Relaxed structures: P63/mmc Ti3AlC2(0001) on Pm-3m PbTiO3(100)

9 cells of Ti3AlC2(0001) on 5 of PbTiO3(100), with [1-100] along [011]; the film is strained by +4.6% and +0.7% in the plane and −1.4% along its normal. The learned potential PET-MAD placed the film on the substrate, for up to three pairs of terminations. DFT then relaxed up to 6 Å on each side of the interface, with the rest of the substrate held and the rest of the film rigid, and the same atoms of each slab alone.

The interface (18 Al, 36 C, 75 O, 25 Pb and 79 Ti atoms), relaxed in r2SCAN+rVV10:
233
Lattice="3.9296 3.9296 0 -11.7887 7.8592 0 0 0 50.4" pbc="T T F"
O -2.101 1.958 7.256
O 1.829 1.958 7.256
Pb -3.491 3.977 7.271
Pb 0.438 3.977 7.271
O -6.03 5.887 7.256
O -2.101 5.888 7.256
Pb -11.351 7.907 7.271
Pb -7.421 7.907 7.271
Pb -3.491 7.907 7.271
O -6.03 9.817 7.256
Ti -1.837 1.986 9.13
O -2.087 3.921 9.139
O 1.842 3.921 9.139
Ti -5.766 5.916 9.13
Ti -1.836 5.916 9.13
O -9.947 7.851 9.139
O -6.017 7.851 9.139
O -2.087 7.851 9.139
Ti -9.696 9.846 9.13
Ti -5.766 9.846 9.13
O -0.039 1.934 9.177
O -7.899 5.864 9.177
O -3.969 5.864 9.177
O -0.039 5.864 9.177
O -7.899 9.793 9.177
O -2.051 1.951 11.153
O 1.879 1.951 11.153
Pb -3.72 3.962 11.185
Pb 0.21 3.962 11.185
O -5.98 5.88 11.153
O -2.051 5.88 11.153
Pb -11.579 7.891 11.185
Pb -7.649 7.891 11.185
Pb -3.72 7.891 11.185
O -5.981 9.81 11.153
Ti -1.965 1.965 13.113
O 0 1.965 13.113
Ti 1.965 1.965 13.113
O -5.894 3.93 13.113
O -1.965 3.93 13.113
O 1.965 3.93 13.113
O -7.859 5.894 13.113
Ti -5.894 5.894 13.113
O -3.93 5.894 13.113
Ti -1.965 5.894 13.113
O 0 5.894 13.113
O -9.824 7.859 13.113
O -5.894 7.859 13.113
O -7.859 9.824 13.113
Ti -5.894 9.824 13.113
Pb 0 0 15.078
O -1.965 1.965 15.078
O 1.965 1.965 15.078
Pb -3.93 3.93 15.078
Pb 0 3.93 15.078
O -5.894 5.894 15.078
O -1.965 5.894 15.078
Pb -7.859 7.859 15.078
Pb -3.93 7.859 15.078
O -5.894 9.824 15.078
Ti -1.965 1.965 17.043
O 0 1.965 17.043
Ti 1.965 1.965 17.043
O -5.894 3.93 17.043
O -1.965 3.93 17.043
O 1.965 3.93 17.043
O -7.859 5.894 17.043
Ti -5.894 5.894 17.043
O -3.93 5.894 17.043
Ti -1.965 5.894 17.043
O 0 5.894 17.043
O -9.824 7.859 17.043
O -5.894 7.859 17.043
O -7.859 9.824 17.043
Ti -5.894 9.824 17.043
Pb 0 0 19.008
O -1.965 1.965 19.008
O 1.965 1.965 19.008
Pb -3.93 3.93 19.008
Pb 0 3.93 19.008
O -5.894 5.894 19.008
O -1.965 5.894 19.008
Pb -7.859 7.859 19.008
Pb -3.93 7.859 19.008
O -5.894 9.824 19.008
Ti -1.984 1.975 20.93
Ti -5.878 5.896 20.925
Ti -9.816 9.794 20.93
O -0.005 1.919 21.047
O 1.922 3.925 21.041
O -5.885 3.954 21.047
Ti -1.985 5.88 20.96
Ti -5.902 9.79 20.962
O -1.929 3.932 21.062
O -7.833 5.906 21.057
O -3.931 5.911 21.075
O 0.002 5.936 21.053
O -9.792 7.856 21.051
O -5.871 7.852 21.07
O -7.858 9.85 21.059
Pb 0.033 3.815 22.727
Pb 3.833 3.91 22.711
Pb -4.052 3.76 22.818
Pb -7.985 7.698 22.791
Pb -3.901 7.841 22.812
O -1.949 1.909 23.016
O 1.906 2.009 23.011
O -1.9 6.037 23.004
O -5.779 9.887 22.998
O -5.898 5.888 23.169
Ti -2.031 1.815 24.913
Ti -1.875 5.537 24.884
Ti -9.941 9.691 24.915
Ti -6.23 9.883 24.883
Ti -5.611 6.157 24.996
O -1.773 3.734 25.239
O -0.093 6.096 25.171
O -3.63 6.227 25.201
O -9.596 7.743 25.17
O -5.54 8.134 25.194
O -8.034 9.991 25.239
O 0.01 1.62 25.301
O 1.638 3.925 25.313
O -5.346 4.494 25.968
O -7.271 6.419 25.972
Ti -3.828 5.719 27.202
Ti -0.792 6.707 27.159
Ti -8.978 7.036 27.163
Ti -6.042 7.932 27.205
Ti 0.484 1.367 27.288
Ti -1.665 3.567 27.269
Ti 1.397 4.374 27.289
Ti -6.824 4.934 27.288
Ti -8.197 10.096 27.268
C -0.354 4.872 28.235
C -10.816 7.475 28.238
C -1.246 1.791 28.293
C 1.82 2.653 28.304
C -3.391 3.999 28.26
C -5.56 6.197 28.312
C -2.52 7.049 28.275
C -7.758 8.367 28.261
C -4.708 9.238 28.276
Ti -4.258 7.498 29.544
Ti -2.976 2.245 29.565
Ti 0.088 3.117 29.584
Ti 3.151 3.986 29.582
Ti -5.137 4.434 29.583
Ti -2.079 5.326 29.555
Ti -7.322 6.619 29.584
Ti -9.511 8.779 29.564
Ti -6.43 9.677 29.556
C 0.538 1.375 30.843
C -1.646 3.564 30.837
C 1.408 4.435 30.842
C -6.882 4.873 30.849
C -3.822 5.748 30.838
C -0.772 6.622 30.836
C -9.063 7.053 30.837
C -6.007 7.933 30.838
C -8.19 10.109 30.838
Ti -1.21 1.811 31.89
Ti 1.846 2.685 31.89
Ti -3.393 3.995 31.89
Ti -0.337 4.868 31.89
Ti -5.576 6.178 31.89
Ti -2.52 7.051 31.89
Ti -10.815 7.487 31.89
Ti -7.759 8.361 31.89
Ti -4.703 9.234 31.89
Al -2.959 2.244 34.153
Al 0.097 3.117 34.153
Al 3.154 3.99 34.153
Al -5.142 4.427 34.153
Al -2.086 5.3 34.153
Al -7.325 6.61 34.153
Al -4.269 7.483 34.153
Al -9.508 8.793 34.153
Al -6.452 9.666 34.153
Ti -1.21 1.811 36.418
Ti 1.847 2.685 36.418
Ti -3.393 3.994 36.418
Ti -0.337 4.868 36.418
Ti -5.576 6.178 36.418
Ti -2.52 7.051 36.418
Ti -10.816 7.487 36.418
Ti -7.759 8.361 36.418
Ti -4.703 9.234 36.418
C 0.539 1.377 37.465
C -1.644 3.56 37.465
C 1.412 4.433 37.465
C -6.884 4.87 37.465
C -3.827 5.743 37.465
C -0.771 6.616 37.465
C -9.067 7.053 37.465
C -6.01 7.926 37.465
C -8.194 10.109 37.465
Ti -2.959 2.248 38.737
Ti 0.098 3.121 38.737
Ti 3.154 3.994 38.737
Ti -5.142 4.431 38.737
Ti -2.085 5.304 38.737
Ti -7.325 6.614 38.737
Ti -4.269 7.487 38.737
Ti -9.508 8.797 38.737
Ti -6.452 9.67 38.737
C -1.213 1.808 40.01
C 1.843 2.681 40.01
C -3.396 3.991 40.01
C -0.34 4.864 40.01
C -5.579 6.174 40.01
C -2.523 7.047 40.01
C -10.818 7.484 40.01
C -7.762 8.357 40.01
C -4.706 9.23 40.01
Ti 0.535 1.374 41.064
Ti -1.648 3.557 41.064
Ti 1.409 4.43 41.064
Ti -6.887 4.867 41.064
Ti -3.831 5.74 41.064
Ti -0.774 6.613 41.064
Ti -9.07 7.05 41.064
Ti -6.014 7.923 41.064
Ti -8.197 10.106 41.064
Al -2.932 2.263 43.28
Al 0.124 3.136 43.28
Al 3.181 4.009 43.28
Al -5.115 4.446 43.28
Al -2.059 5.319 43.28
Al -7.298 6.629 43.28
Al -4.242 7.502 43.28
Al -9.481 8.812 43.28
Al -6.425 9.686 43.28

The strained slab of P63/mmc Ti3AlC2(0001) alone (18 Al, 36 C and 54 Ti atoms), relaxed in r2SCAN+rVV10:
108
Lattice="3.9296 3.9296 0 -11.7887 7.8592 0 0 0 30.24" pbc="T T F"
Ti 0.553 1.197 7.097
Ti -1.63 3.38 7.097
Ti 1.426 4.253 7.097
Ti -6.87 4.69 7.097
Ti -3.813 5.563 7.097
Ti -0.757 6.436 7.097
Ti -9.053 6.873 7.097
Ti -5.996 7.746 7.097
Ti -8.179 9.929 7.097
C -1.2 1.626 8.064
C 1.856 2.499 8.064
C -3.383 3.809 8.064
C -0.327 4.683 8.064
C -5.567 5.992 8.064
C -2.51 6.866 8.064
C -10.806 7.302 8.064
C -7.75 8.175 8.064
C -4.693 9.049 8.064
Ti -2.942 2.067 9.397
Ti 0.114 2.94 9.397
Ti 3.17 3.813 9.397
Ti -5.126 4.25 9.397
Ti -2.069 5.123 9.397
Ti -7.309 6.433 9.397
Ti -4.252 7.306 9.397
Ti -9.492 8.616 9.397
Ti -6.435 9.489 9.397
C 0.553 1.196 10.661
C -1.63 3.38 10.661
C 1.427 4.253 10.661
C -6.869 4.689 10.661
C -3.813 5.563 10.661
C -0.756 6.436 10.661
C -9.052 6.873 10.661
C -5.996 7.746 10.661
C -8.179 9.929 10.661
Ti -1.197 1.629 11.708
Ti 1.859 2.502 11.708
Ti -3.38 3.812 11.708
Ti -0.324 4.685 11.708
Ti -5.563 5.995 11.708
Ti -2.507 6.868 11.708
Ti -10.802 7.305 11.708
Ti -7.746 8.178 11.708
Ti -4.69 9.052 11.708
Al -2.946 2.061 13.971
Al 0.11 2.934 13.971
Al 3.167 3.807 13.971
Al -5.129 4.244 13.971
Al -2.073 5.117 13.971
Al -7.312 6.427 13.971
Al -4.256 7.3 13.971
Al -9.495 8.61 13.971
Al -6.439 9.483 13.971
Ti -1.197 1.629 16.236
Ti 1.859 2.502 16.236
Ti -3.38 3.812 16.236
Ti -0.324 4.685 16.236
Ti -5.563 5.995 16.236
Ti -2.507 6.868 16.236
Ti -10.802 7.305 16.236
Ti -7.746 8.178 16.236
Ti -4.69 9.051 16.236
C 0.552 1.194 17.282
C -1.631 3.377 17.282
C 1.425 4.25 17.282
C -6.871 4.687 17.282
C -3.814 5.56 17.282
C -0.758 6.433 17.282
C -9.054 6.87 17.282
C -5.997 7.743 17.282
C -8.181 9.927 17.282
Ti -2.946 2.065 18.555
Ti 0.111 2.938 18.555
Ti 3.167 3.812 18.555
Ti -5.129 4.248 18.555
Ti -2.072 5.121 18.555
Ti -7.312 6.431 18.555
Ti -4.256 7.305 18.555
Ti -9.495 8.614 18.555
Ti -6.439 9.488 18.555
C -1.2 1.625 19.827
C 1.857 2.499 19.827
C -3.383 3.809 19.827
C -0.327 4.682 19.827
C -5.566 5.992 19.827
C -2.51 6.865 19.827
C -10.805 7.301 19.827
C -7.749 8.175 19.827
C -4.693 9.048 19.827
Ti 0.548 1.191 20.881
Ti -1.635 3.374 20.881
Ti 1.422 4.248 20.881
Ti -6.874 4.684 20.881
Ti -3.818 5.558 20.881
Ti -0.761 6.431 20.881
Ti -9.057 6.867 20.881
Ti -6.001 7.741 20.881
Ti -8.184 9.924 20.881
Al -2.919 2.08 23.098
Al 0.137 2.954 23.098
Al 3.194 3.827 23.098
Al -5.102 4.264 23.098
Al -2.046 5.137 23.098
Al -7.285 6.447 23.098
Al -4.229 7.32 23.098
Al -9.468 8.63 23.098
Al -6.412 9.503 23.098

The interface (18 Al, 36 C, 75 O, 25 Pb and 79 Ti atoms), relaxed in r2SCAN+rVV10:
233
Lattice="3.9296 3.9296 0 -11.7887 7.8592 0 0 0 50.4" pbc="T T F"
O 0.057 2.022 6.834
O -5.832 3.98 6.838
O -1.902 3.98 6.838
O 2.028 3.98 6.838
O -7.802 5.951 6.834
O -3.872 5.951 6.834
O 0.057 5.951 6.834
O -9.761 7.91 6.838
O -5.832 7.91 6.838
O -7.802 9.881 6.834
Ti -2.044 1.895 6.978
Ti 1.885 1.895 6.978
Ti -5.974 5.824 6.978
Ti -2.044 5.824 6.978
Ti -5.974 9.754 6.978
Pb -4.052 3.828 8.669
Pb -0.122 3.829 8.669
Pb 3.807 3.828 8.669
Pb -7.982 7.758 8.669
Pb -4.052 7.758 8.669
O -1.912 2.011 8.802
O -5.841 5.941 8.802
O -1.912 5.941 8.802
O -9.771 9.871 8.802
O -5.841 9.871 8.802
Ti -2.035 1.903 10.823
Ti 1.895 1.903 10.823
O 0.043 2.012 10.801
O -5.838 3.965 10.802
O -1.908 3.965 10.802
O 2.021 3.965 10.802
Ti -5.965 5.833 10.823
Ti -2.035 5.833 10.823
O -7.817 5.941 10.801
O -3.887 5.941 10.801
O 0.042 5.941 10.801
O -9.768 7.894 10.802
O -5.838 7.894 10.802
Ti -5.965 9.762 10.823
O -7.817 9.871 10.801
Pb 0 0 12.743
O -1.965 1.965 12.743
O 1.965 1.965 12.743
Pb -3.93 3.93 12.743
Pb 0 3.93 12.743
O -5.894 5.894 12.743
O -1.965 5.894 12.743
Pb -7.859 7.859 12.743
Pb -3.93 7.859 12.743
O -5.894 9.824 12.743
Ti -1.965 1.965 14.708
O 0 1.965 14.708
Ti 1.965 1.965 14.708
O -5.894 3.93 14.708
O -1.965 3.93 14.708
O 1.965 3.93 14.708
O -7.859 5.894 14.708
Ti -5.894 5.894 14.708
O -3.93 5.894 14.708
Ti -1.965 5.894 14.708
O 0 5.894 14.708
O -9.824 7.859 14.708
O -5.894 7.859 14.708
O -7.859 9.824 14.708
Ti -5.894 9.824 14.708
Pb 0 0 16.673
O -1.965 1.965 16.673
O 1.965 1.965 16.673
Pb -3.93 3.93 16.673
Pb 0 3.93 16.673
O -5.894 5.894 16.673
O -1.965 5.894 16.673
Pb -7.859 7.859 16.673
Pb -3.93 7.859 16.673
O -5.894 9.824 16.673
Ti -1.965 1.965 18.637
O 0 1.965 18.637
Ti 1.965 1.965 18.637
O -5.894 3.93 18.637
O -1.965 3.93 18.637
O 1.965 3.93 18.637
O -7.859 5.894 18.637
Ti -5.894 5.894 18.637
O -3.93 5.894 18.637
Ti -1.965 5.894 18.637
O 0 5.894 18.637
O -9.824 7.859 18.637
O -5.894 7.859 18.637
O -7.859 9.824 18.637
Ti -5.894 9.824 18.637
Pb -3.838 3.868 20.42
Pb -3.992 7.952 20.421
Pb 0.054 0.053 20.638
O 1.93 1.929 20.555
O -1.999 2.116 20.633
Pb 0.235 3.784 20.553
Pb -8.004 8.095 20.554
O -5.745 9.79 20.633
O -5.924 5.754 20.699
O -2.104 5.864 20.699
O 2.034 3.963 22.319
O -7.826 9.893 22.321
Ti -1.803 1.909 22.507
O 0.026 2.042 22.527
Ti -1.705 5.594 22.495
Ti -6.194 6.153 22.495
O -9.747 7.885 22.53
Ti -5.95 9.986 22.509
O 0.048 5.833 22.581
O -5.955 7.906 22.581
Ti 2.046 2.045 22.693
O -2.168 3.862 22.965
O -7.926 5.692 22.963
O -4.834 5.595 23.538
O -2.263 6.955 23.537
O 2.176 2.185 24.477
Pb -4.066 3.717 24.587
Pb -4.141 7.722 24.587
Pb 1.551 4.576 25.339
Pb -7.197 9.413 25.341
Pb 0.659 0.662 25.567
O -3.545 5.263 26.686
O -2.603 8.251 26.686
O -1.365 3.108 26.76
O -8.687 6.502 26.759
Ti -2.918 3.592 27.834
Ti -0.103 4.258 27.835
Ti -5.212 5.45 27.788
Ti -2.416 6.583 27.787
Ti -7.538 7.765 27.835
Ti -4.275 8.877 27.834
Ti -0.923 1.459 27.889
Ti 2.246 2.253 27.853
Ti -10.337 6.943 27.891
C 0.458 2.642 28.918
C 3.507 3.513 28.874
C -4.823 3.904 28.917
C -1.755 4.825 28.939
C 1.278 5.691 28.909
C -6.97 6.111 28.938
C -3.962 6.972 28.917
C -9.154 8.323 28.919
C -6.104 9.144 28.91
Ti 0.877 0.883 30.182
Ti -1.316 3.068 30.242
Ti 1.753 3.955 30.175
Ti -3.502 5.245 30.212
Ti -0.446 6.123 30.157
Ti -8.726 6.551 30.242
Ti -5.672 7.419 30.157
Ti -2.621 8.292 30.213
Ti -7.839 9.617 30.175
C -0.865 1.324 31.472
C 2.192 2.198 31.471
C -3.056 3.504 31.472
C 0.005 4.381 31.469
C -5.24 5.686 31.475
C -2.179 6.555 31.473
C -10.471 7.001 31.473
C -7.414 7.871 31.469
C -4.361 8.739 31.471
Ti -2.618 1.754 32.523
Ti 0.438 2.627 32.523
Ti 3.495 3.501 32.523
Ti -4.801 3.937 32.523
Ti -1.745 4.811 32.523
Ti -6.984 6.12 32.523
Ti -3.928 6.994 32.523
Ti -9.167 8.303 32.523
Ti -6.111 9.177 32.523
Al 0.872 0.876 34.786
Al -1.311 3.059 34.786
Al 1.745 3.933 34.786
Al -6.55 4.369 34.786
Al -3.494 5.243 34.786
Al -0.438 6.116 34.786
Al -8.733 6.552 34.786
Al -5.677 7.426 34.786
Al -7.86 9.609 34.786
Ti -2.618 1.754 37.051
Ti 0.438 2.627 37.051
Ti 3.495 3.501 37.051
Ti -4.801 3.937 37.051
Ti -1.745 4.81 37.051
Ti -6.984 6.12 37.051
Ti -3.928 6.994 37.051
Ti -9.167 8.303 37.051
Ti -6.111 9.177 37.051
C -0.869 1.319 38.098
C 2.187 2.193 38.098
C -3.052 3.502 38.098
C 0.004 4.376 38.098
C -5.236 5.686 38.098
C -2.179 6.559 38.098
C -10.475 6.995 38.098
C -7.419 7.869 38.098
C -4.362 8.742 38.098
Ti 0.872 0.881 39.37
Ti -1.311 3.064 39.37
Ti 1.746 3.937 39.37
Ti -6.55 4.374 39.37
Ti -3.494 5.247 39.37
Ti -0.437 6.12 39.37
Ti -8.733 6.557 39.37
Ti -5.677 7.43 39.37
Ti -7.86 9.613 39.37
C -2.621 1.751 40.642
C 0.435 2.624 40.642
C 3.492 3.497 40.642
C -4.804 3.934 40.642
C -1.748 4.807 40.642
C -6.987 6.117 40.642
C -3.931 6.99 40.642
C -9.17 8.3 40.642
C -6.114 9.173 40.642
Ti -0.873 1.317 41.696
Ti 2.183 2.19 41.696
Ti -3.056 3.5 41.696
Ti 0 4.373 41.696
Ti -5.239 5.683 41.696
Ti -2.183 6.556 41.696
Ti -10.479 6.993 41.696
Ti -7.422 7.866 41.696
Ti -4.366 8.739 41.696
Al -1.284 3.079 43.913
Al 1.772 3.952 43.913
Al -6.523 4.389 43.913
Al -3.467 5.262 43.913
Al -0.411 6.135 43.913
Al -8.706 6.572 43.913
Al -5.65 7.445 43.913
Al -10.889 8.755 43.913
Al -7.833 9.628 43.913

The interface (18 Al, 36 C, 75 O, 25 Pb and 79 Ti atoms), relaxed in r2SCAN+rVV10:
233
Lattice="3.9296 3.9296 0 -11.7887 7.8592 0 0 0 50.4" pbc="T T F"
O -2.101 1.958 7.441
O 1.829 1.958 7.441
O -6.03 5.887 7.441
O -2.101 5.888 7.441
O -6.03 9.817 7.441
Pb -3.491 3.977 7.456
Pb 0.438 3.977 7.456
Pb -11.351 7.907 7.456
Pb -7.421 7.907 7.456
Pb -3.491 7.907 7.456
Ti -1.837 1.986 9.316
O -2.087 3.921 9.325
O 1.842 3.921 9.325
Ti -5.766 5.916 9.316
Ti -1.836 5.916 9.316
O -9.947 7.851 9.325
O -6.017 7.851 9.325
O -2.087 7.851 9.325
Ti -9.696 9.846 9.316
Ti -5.766 9.846 9.316
O -0.039 1.934 9.363
O -7.899 5.864 9.363
O -3.969 5.864 9.363
O -0.039 5.864 9.363
O -7.899 9.793 9.363
O -2.051 1.951 11.338
O 1.879 1.951 11.338
O -5.98 5.88 11.338
O -2.051 5.88 11.338
O -5.981 9.81 11.338
Pb -3.72 3.962 11.37
Pb 0.21 3.962 11.37
Pb -11.579 7.891 11.37
Pb -7.649 7.891 11.37
Pb -3.72 7.891 11.37
Ti -1.965 1.965 13.299
O 0 1.965 13.299
Ti 1.965 1.965 13.299
O -5.894 3.93 13.299
O -1.965 3.93 13.299
O 1.965 3.93 13.299
O -7.859 5.894 13.299
Ti -5.894 5.894 13.299
O -3.93 5.894 13.299
Ti -1.965 5.894 13.299
O 0 5.894 13.299
O -9.824 7.859 13.299
O -5.894 7.859 13.299
O -7.859 9.824 13.299
Ti -5.894 9.824 13.299
Pb 0 0 15.263
O -1.965 1.965 15.263
O 1.965 1.965 15.263
Pb -3.93 3.93 15.263
Pb 0 3.93 15.263
O -5.894 5.894 15.263
O -1.965 5.894 15.263
Pb -7.859 7.859 15.263
Pb -3.93 7.859 15.263
O -5.894 9.824 15.263
Ti -1.965 1.965 17.228
O 0 1.965 17.228
Ti 1.965 1.965 17.228
O -5.894 3.93 17.228
O -1.965 3.93 17.228
O 1.965 3.93 17.228
O -7.859 5.894 17.228
Ti -5.894 5.894 17.228
O -3.93 5.894 17.228
Ti -1.965 5.894 17.228
O 0 5.894 17.228
O -9.824 7.859 17.228
O -5.894 7.859 17.228
O -7.859 9.824 17.228
Ti -5.894 9.824 17.228
Pb 0 0 19.193
O -1.965 1.965 19.193
O 1.965 1.965 19.193
Pb -3.93 3.93 19.193
Pb 0 3.93 19.193
O -5.894 5.894 19.193
O -1.965 5.894 19.193
Pb -7.859 7.859 19.193
Pb -3.93 7.859 19.193
O -5.894 9.824 19.193
Ti -1.96 1.957 21.117
Ti -5.903 5.9 21.116
Ti -1.977 5.883 21.097
Ti -9.818 9.814 21.143
Ti -5.907 9.83 21.143
O -0.004 1.973 21.249
O -5.881 3.935 21.235
O -1.962 3.933 21.223
O 1.965 3.932 21.25
O -7.855 5.895 21.25
O -3.925 5.897 21.223
O 0.006 5.907 21.237
O -5.884 7.855 21.248
O -9.828 7.855 21.256
O -7.863 9.82 21.257
Pb -3.969 3.888 22.881
Pb 0.021 3.869 22.951
Pb 3.911 3.913 23
Pb -7.877 7.835 23.001
Pb -3.989 7.88 22.952
O -1.956 1.984 23.233
O 1.939 1.973 23.237
O -5.875 5.905 23.233
O -1.94 5.92 23.15
O -5.883 9.802 23.236
Ti -1.96 5.898 24.956
Ti -2.048 2.004 25.072
Ti 1.948 1.962 25.105
Ti -5.853 5.81 25.072
Ti -5.897 9.805 25.106
O -1.792 3.996 25.319
O 1.658 3.98 25.345
O -7.807 5.589 25.343
O -3.862 6.07 25.32
O -9.49 7.829 25.316
O -7.889 10.16 25.315
O -0.02 1.752 25.367
O -5.651 3.917 25.402
O -0.013 6.137 25.398
O -6.108 7.841 25.368
Al -4.584 3.272 26.875
Al -9.177 7.723 27.138
Al -7.994 10.47 27.137
Al 0.018 1.697 27.199
Al -1.599 4.063 27.157
Al 1.417 4.135 27.175
Al -7.655 5.348 27.173
Al -3.794 6.261 27.158
Al -6.16 7.877 27.2
Ti -3.006 2.627 29.187
Ti -5.232 4.852 29.186
Ti -2.129 5.729 29.215
Ti -9.601 9.252 29.212
Ti -6.464 10.046 29.212
Ti 0.002 3.511 29.282
Ti 3.099 4.34 29.292
Ti -7.447 7.027 29.292
Ti -4.346 7.861 29.282
C -3.462 4.397 30.241
C -1.29 2.195 30.295
C 1.764 3.084 30.326
C -0.402 5.284 30.282
C -5.664 6.568 30.295
C -2.575 7.457 30.282
C -10.865 7.876 30.297
C -7.841 8.782 30.297
C -4.775 9.623 30.327
Ti 0.46 1.766 31.581
Ti -1.736 3.958 31.567
Ti 1.329 4.836 31.576
Ti -6.953 5.258 31.577
Ti -3.901 6.123 31.567
Ti -0.838 7.021 31.55
Ti -9.153 7.458 31.577
Ti -6.093 8.32 31.581
Ti -8.261 10.495 31.576
C -3.036 2.64 32.85
C 0.02 3.513 32.85
C 3.076 4.386 32.85
C -5.219 4.823 32.85
C -2.163 5.696 32.85
C -7.402 7.006 32.85
C -4.346 7.879 32.85
C -9.585 9.189 32.85
C -6.529 10.063 32.85
Ti -1.287 2.207 33.897
Ti 1.77 3.08 33.897
Ti -3.47 4.39 33.897
Ti -0.413 5.263 33.897
Ti -5.653 6.573 33.897
Ti -2.596 7.446 33.897
Ti -10.892 7.883 33.897
Ti -7.836 8.756 33.897
Ti -4.78 9.629 33.897
Al 0.465 1.773 36.162
Al -1.718 3.956 36.162
Al 1.338 4.83 36.162
Al -6.957 5.266 36.162
Al -3.901 6.14 36.162
Al -0.845 7.013 36.162
Al -9.14 7.449 36.162
Al -6.084 8.323 36.162
Al -8.267 10.506 36.162
Ti -1.286 2.206 38.426
Ti 1.77 3.08 38.426
Ti -3.469 4.389 38.426
Ti -0.413 5.263 38.426
Ti -5.652 6.573 38.426
Ti -2.596 7.446 38.426
Ti -10.892 7.882 38.426
Ti -7.835 8.756 38.426
Ti -4.779 9.629 38.426
C -3.035 2.641 39.469
C 0.021 3.514 39.469
C 3.077 4.388 39.469
C -5.218 4.824 39.469
C -2.162 5.698 39.469
C -7.401 7.007 39.469
C -4.345 7.881 39.469
C -9.585 9.191 39.469
C -6.528 10.064 39.469
Ti 0.458 1.77 40.723
Ti -1.725 3.953 40.723
Ti 1.332 4.826 40.723
Ti -6.964 5.263 40.723
Ti -3.908 6.136 40.723
Ti -0.851 7.009 40.723
Ti -9.147 7.446 40.723
Ti -6.091 8.319 40.723
Ti -8.274 10.502 40.723
C -1.286 2.207 42.053
C 1.77 3.08 42.053
C -3.469 4.39 42.053
C -0.413 5.263 42.053
C -5.652 6.573 42.053
C -2.596 7.446 42.053
C -10.892 7.883 42.053
C -7.835 8.756 42.053
C -4.779 9.629 42.053
Ti -3.041 2.635 42.991
Ti 0.015 3.508 42.991
Ti 3.071 4.381 42.991
Ti -5.225 4.818 42.991
Ti -2.168 5.691 42.991
Ti -7.408 7.001 42.991
Ti -4.351 7.874 42.991
Ti -9.591 9.184 42.991
Ti -6.535 10.058 42.991

The strained slab of P63/mmc Ti3AlC2(0001) alone (18 Al, 36 C and 54 Ti atoms), relaxed in r2SCAN+rVV10:
108
Lattice="3.9296 3.9296 0 -11.7887 7.8592 0 0 0 30.24" pbc="T T F"
Al 0.459 1.763 7.134
Al -1.724 3.946 7.134
Al 1.332 4.819 7.134
Al -6.963 5.256 7.134
Al -3.907 6.129 7.134
Al -0.851 7.002 7.134
Al -9.146 7.439 7.134
Al -6.09 8.312 7.134
Al -8.273 10.495 7.134
Ti -3.023 2.646 9.339
Ti 0.033 3.52 9.339
Ti 3.089 4.393 9.339
Ti -5.206 4.83 9.339
Ti -2.15 5.703 9.339
Ti -7.389 7.013 9.339
Ti -4.333 7.886 9.339
Ti -9.573 9.196 9.339
Ti -6.516 10.069 9.339
C -1.275 2.212 10.401
C 1.781 3.086 10.401
C -3.458 4.395 10.401
C -0.402 5.269 10.401
C -5.641 6.579 10.401
C -2.585 7.452 10.401
C -10.881 7.888 10.401
C -7.824 8.762 10.401
C -4.768 9.635 10.401
Ti 0.468 1.773 11.671
Ti -1.715 3.956 11.671
Ti 1.341 4.829 11.671
Ti -6.954 5.266 11.671
Ti -3.898 6.139 11.671
Ti -0.842 7.012 11.671
Ti -9.137 7.449 11.671
Ti -6.081 8.322 11.671
Ti -8.264 10.505 11.671
C -3.03 2.642 12.957
C 0.027 3.515 12.957
C 3.083 4.388 12.957
C -5.213 4.825 12.957
C -2.156 5.698 12.957
C -7.396 7.008 12.957
C -4.339 7.881 12.957
C -9.579 9.191 12.957
C -6.522 10.065 12.957
Ti -1.28 2.209 14.004
Ti 1.776 3.082 14.004
Ti -3.463 4.392 14.004
Ti -0.407 5.265 14.004
Ti -5.646 6.575 14.004
Ti -2.59 7.448 14.004
Ti -10.886 7.885 14.004
Ti -7.829 8.758 14.004
Ti -4.773 9.631 14.004
Al 0.472 1.775 16.269
Al -1.711 3.958 16.269
Al 1.345 4.832 16.269
Al -6.951 5.268 16.269
Al -3.894 6.142 16.269
Al -0.838 7.015 16.269
Al -9.134 7.452 16.269
Al -6.077 8.325 16.269
Al -8.261 10.508 16.269
Ti -1.279 2.208 18.534
Ti 1.777 3.082 18.534
Ti -3.463 4.391 18.534
Ti -0.406 5.265 18.534
Ti -5.646 6.575 18.534
Ti -2.589 7.448 18.534
Ti -10.885 7.885 18.534
Ti -7.829 8.758 18.534
Ti -4.772 9.631 18.534
C -3.029 2.643 19.576
C 0.028 3.516 19.576
C 3.084 4.39 19.576
C -5.212 4.826 19.576
C -2.155 5.7 19.576
C -7.395 7.009 19.576
C -4.338 7.883 19.576
C -9.578 9.193 19.576
C -6.521 10.066 19.576
Ti 0.465 1.772 20.83
Ti -1.718 3.955 20.83
Ti 1.338 4.828 20.83
Ti -6.957 5.265 20.83
Ti -3.901 6.138 20.83
Ti -0.845 7.011 20.83
Ti -9.14 7.448 20.83
Ti -6.084 8.321 20.83
Ti -8.267 10.504 20.83
C -1.279 2.208 22.16
C 1.777 3.082 22.16
C -3.463 4.392 22.16
C -0.406 5.265 22.16
C -5.646 6.575 22.16
C -2.589 7.448 22.16
C -10.885 7.885 22.16
C -7.829 8.758 22.16
C -4.772 9.631 22.16
Ti -3.035 2.637 23.098
Ti 0.021 3.51 23.098
Ti 3.078 4.383 23.098
Ti -5.218 4.82 23.098
Ti -2.162 5.693 23.098
Ti -7.401 7.003 23.098
Ti -4.345 7.876 23.098
Ti -9.584 9.186 23.098
Ti -6.528 10.06 23.098
